Relaxed surfaces of Zn2CdSe2Te (Cmc21)

Miller indices refer to the conventional cell with roughly a = 12.6 Å, b = 7.3 Å, c = 6.9 Å. A slab's termination, or an adsorbate's site, needn't be the most stable one. Unless it was free, the lattice is the bulk crystal's, which may come from another functional.

A (100) slab (4 Cd, 8 Se, 4 Te and 8 Zn atoms), relaxed in r2SCAN+rVV10 with the first 8 atoms held:
24
Lattice="6.8211 0 0 0 7.2237 0 0 0 24.8041" pbc="T T F"
Te 0.715 2.224 11.273
Cd 3.525 2.25 11.273
Cd 0.114 4.973 11.273
Te 4.125 5 11.273
Zn 6.748 1.125 13.531
Zn 3.338 6.098 13.531
Se 4.29 1.131 13.555
Se 0.879 6.093 13.555
Se 0.853 2.437 7.088
Se 4.263 4.787 7.088
Zn 3.118 2.804 7.711
Zn 6.529 4.42 7.711
Se 4.288 1.114 8.982
Zn 6.774 1.181 8.955
Zn 3.364 6.043 8.955
Se 0.877 6.11 8.982
Se 0.89 2.481 15.318
Se 4.3 4.743 15.318
Zn 3.383 2.439 15.459
Zn 6.794 4.784 15.459
Cd 6.583 0.922 17.102
Cd 3.173 6.302 17.102
Te 4.024 1.584 17.848
Te 0.613 5.64 17.848

A (110) slab (4 Cd, 8 Se, 4 Te and 8 Zn atoms), relaxed in r2SCAN+rVV10:
24
Lattice="6.8211 0 0 0 7.2973 0 0 0 24.8806" pbc="T T F"
Te 4.082 4.232 7.083
Se 0.898 6.982 7.074
Cd 6.68 4.741 7.835
Zn 3.113 6.504 7.768
Zn 0.016 0.702 9.078
Se 4.348 0.736 9.162
Zn 3.405 3.028 9.305
Se 0.923 2.961 9.463
Te 0.777 6.599 11.214
Se 4.344 4.076 11.349
Cd 3.599 6.63 11.301
Zn 6.81 4.079 11.451
Zn 3.4 3.218 13.43
Se 0.933 3.221 13.531
Cd 0.189 0.667 13.579
Te 4.188 0.698 13.666
Se 4.334 4.337 15.417
Zn 6.816 4.27 15.575
Se 0.938 6.562 15.719
Zn 3.426 6.595 15.803
Cd 3.269 2.556 17.046
Zn 6.524 0.793 17.113
Se 4.309 0.315 17.807
Te 0.672 3.066 17.798

A (100) slab (4 Cd, 8 Se, 4 Te and 8 Zn atoms), relaxed in r2SCAN+rVV10:
24
Lattice="6.8211 0 0 0 7.2237 0 0 0 25.2839" pbc="T T F"
Se 0.886 2.368 7.054
Se 4.296 4.856 7.054
Zn 3.079 2.943 7.719
Zn 6.489 4.28 7.719
Cd 0.195 1.366 9.386
Cd 3.605 5.858 9.386
Te 4.189 1.397 9.492
Te 0.778 5.827 9.492
Se 0.935 2.46 11.715
Se 4.346 4.763 11.715
Zn 3.402 2.497 11.761
Zn 6.813 4.726 11.761
Zn 6.813 1.114 13.523
Zn 3.402 6.109 13.523
Se 4.346 1.152 13.569
Se 0.935 6.072 13.569
Te 0.778 2.215 15.792
Te 4.189 5.009 15.792
Cd 3.605 2.246 15.897
Cd 0.195 4.978 15.897
Zn 6.489 0.668 17.565
Zn 3.079 6.555 17.565
Se 4.296 1.244 18.23
Se 0.886 5.98 18.23

A (310) slab (6 Cd, 12 Se, 6 Te and 12 Zn atoms), relaxed in r2SCAN+rVV10:
36
Lattice="6.8211 0 0 0 12.5545 0 0 0 23.1091" pbc="T T F"
Te 0.576 5.117 6.874
Se 0.834 9.607 7.024
Se 0.875 1.073 7.291
Cd 3.108 5.127 7.808
Zn 2.999 9.68 7.864
Zn 3.082 1.049 8.059
Zn 0.095 11.55 8.267
Zn 0.094 3.067 8.441
Cd 0.261 7.443 8.426
Se 4.364 11.587 8.375
Te 4.225 7.533 8.65
Se 4.371 3.001 8.65
Se 0.959 3.315 10.761
Te 0.803 11.35 10.815
Zn 3.428 3.293 10.924
Se 0.941 7.306 11.043
Cd 3.627 11.368 10.965
Zn 3.406 7.323 11.169
Zn 6.817 5.232 11.94
Cd 0.216 1.187 12.144
Se 4.352 5.249 12.067
Zn 0.017 9.262 12.185
Te 4.214 1.204 12.294
Se 4.37 9.239 12.348
Te 0.815 5.022 14.459
Se 0.96 9.553 14.459
Se 0.953 0.968 14.734
Cd 3.672 5.111 14.683
Zn 3.505 9.487 14.668
Zn 3.505 1.004 14.842
Zn 6.492 11.505 15.05
Zn 6.41 2.875 15.245
Cd 6.519 7.427 15.301
Se 4.285 11.481 15.818
Se 4.245 2.947 16.085
Te 3.986 7.437 16.235

A (010) slab (6 Cd, 12 Se, 6 Te and 12 Zn atoms), relaxed in r2SCAN+rVV10:
36
Lattice="6.8211 0 0 0 12.6814 0 0 0 22.9647" pbc="T T F"
Se 4.242 2.284 7.027
Se 4.242 10.398 7.027
Te 4.011 6.341 7.118
Zn 6.418 2.238 7.835
Zn 6.418 10.444 7.835
Cd 6.576 6.341 7.993
Cd 3.684 0 8.2
Te 0.823 0 8.277
Zn 3.495 4.125 8.427
Zn 3.495 8.556 8.427
Se 0.95 4.074 8.583
Se 0.95 8.608 8.583
Se 4.374 4.078 10.753
Se 4.374 8.603 10.753
Zn 0.023 4.08 10.88
Zn 0.023 8.601 10.88
Te 4.209 0 10.994
Cd 0.206 0 11.06
Cd 3.616 6.341 11.905
Te 0.799 6.341 11.971
Zn 3.433 2.261 12.085
Zn 3.433 10.421 12.085
Se 0.963 2.262 12.212
Se 0.963 10.419 12.212
Se 4.36 2.267 14.382
Se 4.36 10.414 14.382
Zn 0.085 2.215 14.537
Zn 0.085 10.466 14.537
Te 4.234 6.341 14.687
Cd 0.273 6.341 14.765
Cd 3.166 0 14.971
Zn 3.008 4.103 15.13
Zn 3.008 8.579 15.13
Te 0.601 0 15.847
Se 0.832 4.057 15.937
Se 0.832 8.624 15.937
